Relaxed structures: amorphous Sn51Al31In18 oxide

A learned potential made each cell by melting and quenching, and DFT then relaxed it at 0 K.

A cell of the glass, with its volume free (Al12In6O65Sn19), relaxed in r2SCAN+rVV10:
102
Lattice="10.6706 0 0 0 10.6706 0 0 0 10.6706" pbc="T T T"
Al 5.154 4.591 0.101
In 10.064 9.833 0.108
Sn 4.338 8.096 0.365
O 0.996 6.137 0.538
O 5.454 6.363 0.473
O 2.265 1.903 0.567
O 8.397 2.631 0.61
O 3.263 4.662 0.845
Sn 4.002 0.899 0.897
O 8.251 5.507 1.148
O 8.479 0.079 1.159
Sn 7.018 7.309 1.311
O 5.985 3.846 1.439
O 5.959 0.641 1.533
O 0.322 0.179 1.81
O 0.154 3.302 1.787
O 2.995 7.73 1.804
Sn 9.63 1.749 1.908
Sn 2.151 3.459 2.021
Al 1.499 6.832 2.133
O 5.427 8.697 2.135
O 4.052 2.385 2.361
O 0.169 7.958 2.536
O 8.117 8.443 2.529
O 3.23 10.492 2.529
Sn 7.18 10.278 2.737
Al 8.026 5.119 2.859
Al 5.604 3.23 3.044
O 6.714 6.27 3.098
O 1.57 5.381 3.193
Al 3.872 8.785 3.191
O 8.378 1.232 3.409
Sn 0.839 9.783 3.416
O 7.386 3.718 3.635
O 9.405 5.927 3.627
Al 9.341 7.795 3.698
O 2.139 2.672 3.845
O 2.243 8.54 4.043
Sn 3.654 1.168 4.135
O 4.702 4.461 4.092
O 5.645 1.873 4.306
Al 5.464 6.042 4.289
O 4.333 7.357 4.277
O 9.739 9.502 4.275
O 10.05 3.079 4.631
O 7.043 9.794 4.667
O 4.318 9.984 4.668
O 1.486 0.37 4.79
Sn 0.25 5.135 4.752
Sn 8.056 2.477 5.049
O 8.66 7.687 5.416
Sn 1.05 2.151 5.521
O 0.853 6.963 5.675
Sn 2.862 7.551 5.693
Al 8.61 9.593 5.719
In 3.804 3.9 5.913
O 6.125 6.039 5.911
O 3.15 1.919 6.038
O 8.422 0.829 6.14
O 1.456 4.1 6.066
Sn 5.625 9.717 6.108
O 9.689 5.203 6.383
O 7.585 3.782 6.583
O 3.401 5.82 6.597
Sn 7.974 6.164 6.578
O 4.473 8.282 6.955
O 1.997 8.862 7.044
O 9.948 9.733 7.013
O 7.284 9.19 7.064
O 0.027 2.137 7.283
Sn 0.264 8.016 7.425
O 5.092 3.019 7.458
O 4.926 0.119 7.621
In 0.052 4.208 7.876
In 4.892 6.397 7.929
Sn 9.345 0.805 7.992
Al 6.739 3.287 8.048
O 9.198 7.253 8.082
Al 4.294 1.649 8.225
O 6.889 6.611 8.32
In 3.261 9.622 8.448
O 0.924 6.151 8.497
O 2.655 1.076 8.61
O 7.768 1.965 8.618
Sn 7.591 8.433 8.898
O 4.204 4.846 9.202
O 1.485 3.636 9.288
O 8.399 10.221 9.32
O 3.401 7.372 9.382
O 9.386 4.782 9.505
Al 1.488 1.887 9.645
O 6.639 4.171 9.6
O 0.362 8.467 9.571
O 10.623 0.967 9.671
Sn 2.394 5.435 9.799
O 5.021 1.664 9.92
Sn 10.122 6.6 9.994
O 6.203 8.713 10.314
In 7.084 1.124 10.448
O 3.578 9.876 10.491
Al 8.091 4.208 10.61
O 8.624 7.796 10.639

A cell of the glass, with its volume free (Al11In7O65Sn19), relaxed in r2SCAN+rVV10:
102
Lattice="10.6767 0 0 0 10.6767 0 0 0 10.6767" pbc="T T T"
Sn 4.313 1.998 0.003
O 3.779 4.006 0.005
O 0.707 10.588 0.034
O 6.972 5.434 0.081
Sn 3.185 7.915 0.112
Al 7.032 3.665 0.299
O 0.811 4.414 0.38
Sn 10.26 8.916 0.413
O 1.107 7.577 0.756
O 5.131 0.605 1.103
O 2.545 2.005 1.149
Al 7.419 9.165 1.067
Al 8.238 6.21 1.225
O 9.892 1.952 1.337
Al 10.14 3.741 1.37
O 8.745 7.95 1.434
Sn 2.433 4.056 1.593
O 3.231 9.048 1.755
O 6.865 3.015 1.9
In 0.965 0.881 1.968
O 8.932 4.793 2.057
O 2.826 5.988 2.138
O 6.072 8.829 2.207
O 8.248 10.364 2.156
O 0.207 9.597 2.318
Sn 4.619 10.284 2.744
Sn 7.745 1.454 2.799
O 0.702 3.717 2.766
O 7.161 6.31 2.807
In 1.626 7.811 2.811
O 3.651 3.82 3.242
Al 6.249 7.66 3.559
O 6.103 0.795 3.707
O 10.453 7.357 3.702
Sn 7.726 4.594 3.779
Al 3.622 5.561 3.785
In 9.425 9.249 3.831
O 3.52 0.962 3.914
O 8.763 2.744 3.851
O 0.678 1.245 3.995
O 4.706 6.94 3.959
O 2.398 9.221 4.169
Sn 10.665 3.131 4.571
O 2.298 6.53 4.629
O 5.114 9.354 4.594
O 6.194 3.659 4.716
O 7.424 8.545 4.731
O 8.372 0.226 4.805
Sn 4.21 2.679 4.929
O 9.447 4.833 4.87
Al 6.632 10.345 5.024
Sn 1.978 0.249 5.221
Sn 0.164 6.216 5.27
Sn 3.638 8.183 5.36
O 3.966 4.744 5.525
O 6.869 6.044 5.608
O 0.112 9.735 5.567
O 1.229 4.521 5.707
O 2.522 2.043 6.051
O 9.487 7.246 6.332
O 10.427 2.338 6.366
Al 2.69 5.716 6.535
O 6.155 0.35 6.566
In 9.446 0.539 6.566
Sn 5.794 4.693 6.618
Sn 7.554 7.619 6.636
O 3.084 9.841 6.603
O 1.27 7.01 6.848
O 3.945 6.983 6.839
O 5.089 2.771 6.894
Sn 0.015 8.54 7.342
In 1.281 3.255 7.543
O 7.464 3.758 7.552
O 8.602 9.279 7.557
O 6.149 8.436 7.852
O 0.486 10.409 7.91
Sn 6.574 1.85 7.98
O 2.806 4.611 7.96
In 4.685 9.988 7.951
O 8.502 1.328 8.223
O 10.566 4.88 8.298
O 7.716 6.511 8.359
O 5.377 5.393 8.466
Sn 8.647 4.818 8.818
O 3.631 1.247 8.948
Al 7.437 9.487 8.977
O 6.233 0.143 9.124
Sn 1.889 0.31 9.152
O 0.838 2.05 9.175
Al 3.822 5.274 9.336
O 10.627 7.979 9.255
O 3.114 9.349 9.388
Al 6.269 6.729 9.518
O 2.453 6.424 9.609
O 6.029 2.725 9.846
Sn 0.56 6.067 9.855
In 9.623 1.384 9.965
O 8.681 3.371 10.278
O 6.891 8.312 10.252
O 8.679 10.052 10.307
O 4.692 6.747 10.361
O 9.361 5.976 10.457
